Relaxed crystal structures

Ca2MnWO6 (P21/c), relaxed in HSE06:
{"group": "P2_1/c", "cell": {"a": 5.446, "b": 5.662, "c": 9.481, "beta": 124.7}, "sites": [["Ca", "4e", 0.2325, 0.056, 0.7467], ["Mn", "2a", 0, 0, 0], ["W", "2d", 0.5, 0, 0.5], ["O", "4e", 0.1682, 0.1857, 0.4533], ["O", "4e", 0.2624, 0.7199, 0.4425], ["O", "4e", 0.366, 0.0378, 0.2657]]}

Ca2MnTeO6 (P21/c), relaxed in HSE06:
{"group": "P2_1/c", "cell": {"a": 5.478, "b": 5.661, "c": 9.541, "beta": 124.77}, "sites": [["Ca", "4e", 0.2335, 0.0532, 0.7477], ["Mn", "2a", 0, 0, 0], ["Te", "2d", 0.5, 0, 0.5], ["O", "4e", 0.1686, 0.1877, 0.4529], ["O", "4e", 0.2606, 0.7204, 0.4427], ["O", "4e", 0.3661, 0.0388, 0.2663]]}

Ba2MnMoO6 (Fm-3m), relaxed in HSE06:
{"group": "Fm-3m", "cell": {"a": 8.174}, "sites": [["Ba", "8c", 0.25, 0.25, 0.25], ["Mn", "4a", 0, 0, 0], ["Mo", "4b", 0.5, 0.5, 0.5], ["O", "24e", 0.2663, 0, 0]]}

Ba3MnPdO5 (C2/c), relaxed in HSE06:
{"group": "C2/c", "cell": {"a": 5.6, "b": 21.668, "c": 7.447, "beta": 131.68}, "sites": [["Ba", "4e", 0, 0.5002, 0.25], ["Ba", "4e", 0, 0.3143, 0.25], ["Ba", "4e", 0, 0.6855, 0.25], ["Mn", "4e", 0, 0.0954, 0.25], ["Pd", "4e", 0, 0.9048, 0.25], ["O", "4e", 0, 1.0076, 0.25], ["O", "4e", 0, 0.1836, 0.25], ["O", "4e", 0, 0.8059, 0.25], ["O", "8f", 0.4526, 0.0956, 0.4813]]}

Sr2MnTeO6 (Fm-3m), relaxed in HSE06:
{"group": "Fm-3m", "cell": {"a": 8.041}, "sites": [["Sr", "8c", 0.25, 0.25, 0.25], ["Mn", "4a", 0, 0, 0], ["Te", "4b", 0.5, 0.5, 0.5], ["O", "24e", 0.2624, 0, 0]]}

Ac2MnSiO6 (Fm-3m), relaxed in r2SCAN:
{"group": "Fm-3m", "cell": {"a": 7.851}, "sites": [["Ac", "8c", 0.25, 0.25, 0.25], ["Mn", "4a", 0, 0, 0], ["Si", "4b", 0.5, 0.5, 0.5], ["O", "24e", 0.2704, 0, 0]]}

PbAc2MnO6 (P21/c), relaxed in HSE06:
{"group": "P2_1/c", "cell": {"a": 5.786, "b": 6.127, "c": 10.146, "beta": 124.62}, "sites": [["Ac", "4e", 0.2373, 0.0562, 0.753], ["Mn", "2a", 0, 0, 0], ["Pb", "2d", 0.5, 0, 0.5], ["O", "4e", 0.0945, 0.2365, 0.4331], ["O", "4e", 0.2265, 0.6675, 0.4542], ["O", "4e", 0.3205, 0.0495, 0.215]]}

Hg2MnTeO6 (R-3), relaxed in HSE06:
{"group": "R-3", "cell": {"a": 5.548, "c": 14.007}, "sites": [["Hg", "6c", 0, 0, 0.2498], ["Mn", "3a", 0, 0, 0], ["Te", "3b", 0, 0, 0.5], ["O", "18f", 0.384, 0.9734, 0.2462]]}
